Relaxed crystal structures

LiTaSi2N4 (P63/mmc), relaxed in r2SCAN:
{"group": "P6_3/mmc", "cell": {"a": 2.949, "c": 20.817}, "sites": [["Li", "2a", 0, 0, 0], ["Ta", "2b", 0, 0, 0.25], ["N", "4f", "1/3", "2/3", 0.0745], ["Si", "4f", "2/3", "1/3", 0.1091], ["N", "4f", "2/3", "1/3", 0.1874]]}

LiSi2BN4 (I-4), relaxed in r2SCAN:
{"group": "I-4", "cell": {"a": 4.019, "c": 8.159}, "sites": [["Li", "2a", 0, 0, 0], ["Si", "2b", 0, 0, 0.5], ["B", "2c", 0, 0.5, 0.25], ["Si", "2d", 0, 0.5, 0.75], ["N", "8g", 0.2525, 0.2819, 0.1376]]}

CrSi2N4 (Fd-3m), relaxed in r2SCAN:
{"group": "Fd-3m", "origin": 2, "cell": {"a": 7.911}, "sites": [["Cr", "8a", 0.125, 0.125, 0.125], ["Si", "16d", 0.5, 0.5, 0.5], ["N", "32e", 0.2617, 0.2617, 0.2617]]}
